Relaxed structures: LaSnSbO6

Films of LaSnSbO6 with (11-20) faces were cut to different thicknesses. Each has the bulk's composition, and bare surfaces. Indices refer to the conventional cell of the ordered crystal (P312). The in-plane lattice was held at the bulk's, and all atoms relaxed.

The (11-20) surface of LaSnSbO6 (P312), 5.3 Å film, relaxed in r2SCAN (VASP):
18
Lattice="5.1986 0 0 0 9.2617 0 0 0 17.712" pbc="T T F"
O 1.154 2.988 6.604
O 1.402 6.298 6.731
O 0.886 9.144 7.416
Sn 2.07 1.561 7.506
Sb 2.199 7.691 7.694
O 3.405 0.004 7.777
La 0.25 4.598 7.881
O 3.63 2.827 8.181
O 3.765 6.567 8.275
O 1.433 1.936 9.437
O 1.568 7.458 9.531
La 4.949 9.229 9.831
O 1.793 4.635 9.935
Sb 3 3.06 10.018
Sn 3.129 6.192 10.206
O 4.312 4.514 10.295
O 3.797 1.667 10.981
O 4.045 7.619 11.108

The (11-20) surface of LaSnSbO6 (P312), 5.3 Å film, relaxed in PBEsol (VASP):
18
Lattice="5.1709 0 0 0 9.2641 0 0 0 17.712" pbc="T T F"
O 1.145 3.007 6.618
O 1.373 6.281 6.729
O 0.86 9.152 7.405
Sn 2.053 1.566 7.511
Sb 2.177 7.688 7.689
O 3.398 0.006 7.773
La 0.253 4.6 7.903
O 3.631 2.83 8.177
O 3.757 6.559 8.264
O 1.414 1.927 9.448
O 1.54 7.462 9.535
La 4.918 9.232 9.809
O 1.773 4.638 9.939
Sb 2.994 3.056 10.023
Sn 3.118 6.198 10.201
O 4.311 4.52 10.306
O 3.798 1.649 10.983
O 4.026 7.639 11.094

The (11-20) surface of LaSnSbO6 (P312), 8.0 Å film, relaxed in r2SCAN (VASP):
27
Lattice="5.1986 0 0 0 9.2617 0 0 0 20.3863" pbc="T T F"
O 1.386 2.996 6.634
O 1.549 6.304 6.645
O 1.484 9.194 6.693
Sn 2.372 1.561 7.509
La 0.18 4.626 7.515
Sb 2.413 7.721 7.561
O 3.649 9.229 8.104
O 3.692 6.432 8.424
O 3.646 2.918 8.486
O 1.429 7.595 9.25
O 1.441 1.693 9.334
O 1.462 4.575 9.541
La 0 0.008 10.193
Sb 2.599 3.062 10.193
Sn 2.599 6.171 10.193
O 3.737 4.575 10.845
O 3.758 1.693 11.052
O 3.77 7.595 11.136
O 1.552 2.918 11.9
O 1.507 6.432 11.962
O 1.549 9.229 12.283
Sb 2.785 7.721 12.825
Sn 2.826 1.561 12.877
La 5.018 4.626 12.872
O 3.65 6.304 13.742
O 3.715 9.194 13.693
O 3.813 2.996 13.752

The (11-20) surface of LaSnSbO6 (P312), 8.0 Å film, relaxed in PBEsol (VASP):
27
Lattice="5.1709 0 0 0 9.2641 0 0 0 20.3863" pbc="T T F"
O 1.38 3.005 6.645
O 1.513 9.199 6.64
O 1.525 6.295 6.654
Sn 2.373 1.561 7.507
La 0.186 4.626 7.521
Sb 2.412 7.722 7.559
O 3.656 9.233 8.122
O 3.691 6.422 8.423
O 3.65 2.923 8.484
O 1.424 1.682 9.329
O 1.413 7.609 9.253
O 1.44 4.58 9.537
La 0 0.011 10.193
Sb 2.585 3.061 10.193
Sn 2.585 6.176 10.193
O 3.731 4.58 10.849
O 3.747 1.682 11.057
O 3.758 7.609 11.134
O 1.521 2.923 11.902
O 1.479 6.422 11.963
O 1.515 9.233 12.264
Sb 2.759 7.722 12.828
Sn 2.798 1.561 12.88
La 4.984 4.626 12.865
O 3.791 3.005 13.742
O 3.646 6.295 13.732
O 3.658 9.199 13.746

The (11-20) surface of LaSnSbO6 (P312), 10.7 Å film, relaxed in r2SCAN (VASP):
36
Lattice="5.1986 0 0 0 9.2617 0 0 0 23.0607" pbc="T T F"
O 1.409 3.01 6.629
O 1.584 6.293 6.642
O 1.4 9.188 6.767
Sn 2.342 1.557 7.52
La 0.203 4.631 7.527
Sb 2.389 7.723 7.582
O 3.636 9.235 8.053
O 3.741 6.495 8.439
O 3.705 2.854 8.486
O 1.439 7.583 9.284
O 1.458 1.695 9.363
O 1.566 4.585 9.466
La 5.097 9.259 10.129
Sb 2.664 3.074 10.175
Sn 2.678 6.171 10.203
O 3.809 4.568 10.857
O 3.696 1.684 11.148
O 3.674 7.642 11.238
O 1.525 3.012 11.823
O 1.502 6.315 11.913
O 1.39 9.198 12.203
Sn 2.52 1.54 12.858
La 0.102 4.628 12.931
Sb 2.534 7.705 12.885
O 3.632 9.216 13.595
O 3.741 6.326 13.698
O 3.759 2.952 13.777
O 1.458 1.864 14.621
O 1.494 7.485 14.575
O 1.563 4.604 15.008
La 4.996 0.001 15.534
Sb 2.81 3.092 15.479
Sn 2.857 6.188 15.541
O 3.799 4.558 16.294
O 3.614 1.662 16.419
O 3.789 7.641 16.432

The (11-20) surface of LaSnSbO6 (P312), 10.7 Å film, relaxed in PBEsol (VASP):
36
Lattice="5.1709 0 0 0 9.2641 0 0 0 23.0607" pbc="T T F"
O 1.409 3.016 6.641
O 1.562 6.283 6.65
O 1.457 9.194 6.686
Sn 2.353 1.555 7.517
La 0.213 4.631 7.527
Sb 2.396 7.725 7.575
O 3.652 9.238 8.083
O 3.743 6.479 8.432
O 3.712 2.862 8.481
O 1.429 7.607 9.282
O 1.449 1.677 9.359
O 1.544 4.59 9.462
La 5.076 0 10.149
Sb 2.654 3.073 10.173
Sn 2.665 6.177 10.197
O 3.8 4.575 10.864
O 3.697 1.686 11.157
O 3.672 7.644 11.238
O 1.499 3.012 11.823
O 1.474 6.318 11.903
O 1.371 9.207 12.197
Sn 2.506 1.544 12.863
La 0.095 4.633 12.912
Sb 2.517 7.705 12.888
O 3.627 9.222 13.599
O 3.722 6.309 13.702
O 3.742 2.975 13.779
O 1.428 1.847 14.628
O 1.459 7.494 14.58
O 1.519 4.606 14.978
Sb 2.775 3.092 15.486
Sn 2.818 6.187 15.544
La 4.958 9.263 15.534
O 3.609 1.651 16.41
O 3.714 4.562 16.375
O 3.762 7.648 16.42
